Relaxed surfaces of CaO2 (C2/c)

Miller indices refer to the conventional cell with roughly a = 7.1 Å, b = 3.5 Å, c = 6.7 Å, beta = 118.9°. A slab's termination, or an adsorbate's site, needn't be the most stable one. Unless it was free, the lattice is the bulk crystal's, which may come from another functional.

A (10-1) slab (10 Ca and 20 O atoms), relaxed in r2SCAN+rVV10:
30
Lattice="3.5424 0 0 0 6.9861 0 0 0 28.0404" pbc="T T F"
O 2.302 0.715 7.49
O 3.011 4.208 7.49
Ca 1.233 2.745 8.144
Ca 0.538 6.238 8.144
O 2.948 1.223 8.745
O 2.366 4.716 8.745
O 0.561 2.648 10.454
O 1.21 6.141 10.454
Ca 2.33 1.163 11.072
Ca 2.983 4.656 11.072
O 1.218 3.173 11.684
O 0.553 6.666 11.684
O 2.987 1.095 13.406
O 2.326 4.588 13.406
Ca 0.56 3.104 14.02
Ca 1.211 6.597 14.02
O 2.326 1.62 14.634
O 2.987 5.113 14.634
O 1.218 3.035 16.356
O 0.553 6.528 16.356
Ca 2.983 1.552 16.969
Ca 2.33 5.045 16.969
O 1.21 0.068 17.586
O 0.561 3.561 17.586
O 2.366 1.492 19.295
O 2.948 4.985 19.295
Ca 1.233 3.463 19.896
Ca 0.538 6.956 19.896
O 3.011 2 20.55
O 2.302 5.493 20.55
